Relaxed structures: GaAs0.4375Sb0.5625/In0.0625Al0.9375As on In0.125Al0.875As(001)

Each layer is strained to the substrate's lattice, and an alloy is one quasirandom cell.

A superlattice of the two layers (Al22As33Ga24In2Sb15), relaxed in r2SCAN:
96
Lattice="8.0865 0 0 0 8.0865 0 0 0 35.2194" pbc="T T T"
Ga 8.077 4.046 0.637
Ga 0.061 0.001 0.721
Ga 4.057 4.018 0.718
Ga 3.976 0.027 0.764
As 2.001 0.034 2.212
Sb 1.996 4.031 2.239
Sb 6.081 0.02 2.299
Sb 6.096 4.019 2.299
Ga 2.014 6.176 3.669
Ga 1.96 1.935 3.761
Ga 6.175 2.018 3.943
Ga 6.065 6.064 3.862
As 0.086 2.003 5.331
Sb 4.004 2.007 5.37
Sb 0.065 6.078 5.359
Sb 3.972 6.082 5.363
Ga 0.111 3.931 6.837
Ga 0.097 0.109 6.852
Ga 3.938 0.001 6.982
Ga 3.922 4.045 6.96
As 1.974 0.034 8.401
Sb 6.103 0.038 8.392
As 1.976 4.01 8.408
Sb 6.097 4.015 8.4
Ga 1.935 6.07 9.758
Ga 2.006 2.017 9.858
Ga 6.195 6.087 9.946
Ga 6.068 2.008 10.042
As 3.984 1.984 11.329
As 0.079 6.092 11.348
Sb 4.008 6.092 11.344
As 0.051 2.011 11.352
Ga 0.04 4.053 12.705
Ga 0.102 0.011 12.793
Ga 4.019 3.922 12.761
Ga 3.93 0.112 12.895
Sb 6.091 0.049 14.343
Sb 6.083 4.003 14.295
As 1.982 0.064 14.369
Sb 2.017 4.025 14.351
Ga 6.016 6.053 15.848
Ga 2.045 6.173 15.787
Ga 1.936 1.964 15.922
Ga 6.174 2.045 15.99
As 0.029 2.096 17.434
Sb 0.007 5.986 17.353
Sb 4.036 2.002 17.469
Sb 4.014 6.09 17.472
In 8.076 0.053 19.016
Al 0.021 3.963 18.997
Al 4.046 0.006 19.134
Al 4.018 4.038 19.086
As 6.085 4.026 20.434
As 1.995 4.024 20.475
As 2.082 0.004 20.564
As 5.997 0.006 20.573
Al 2.026 2.031 21.917
Al 6.054 2.045 21.906
Al 2.012 6.042 21.893
Al 6.071 6.032 21.883
As 4.043 2.031 23.305
As 8.081 2.022 23.297
As 4.044 6.045 23.275
As 8.082 6.055 23.293
Al 4.041 4.045 24.682
Al 8.084 4.039 24.695
Al 4.043 8.076 24.678
Al 8.081 8.082 24.691
As 2.033 4.042 26.07
As 6.049 4.041 26.071
As 2.023 8.081 26.089
As 6.059 8.081 26.09
Al 2.037 2.033 27.474
Al 6.046 2.031 27.473
Al 2.036 6.047 27.475
Al 6.046 6.049 27.474
As 8.084 2.117 28.821
As 8.083 5.963 28.817
As 4.043 2.022 28.9
As 4.042 6.06 28.9
Al 4.049 4.042 30.311
Al 8.079 4.044 30.316
In 0.003 8.08 30.312
Al 4.04 8.084 30.297
As 2.025 4.046 31.708
As 6.06 4.046 31.737
As 2.128 8.081 31.797
As 5.959 8.081 31.788
Al 2.038 2.04 33.126
Al 6.046 2.019 33.142
Al 2.052 6.045 33.144
Al 6.037 6.066 33.159
As 0.006 2.003 34.495
As 4.035 2.023 34.538
As 0.009 6.086 34.498
As 4.038 6.064 34.586
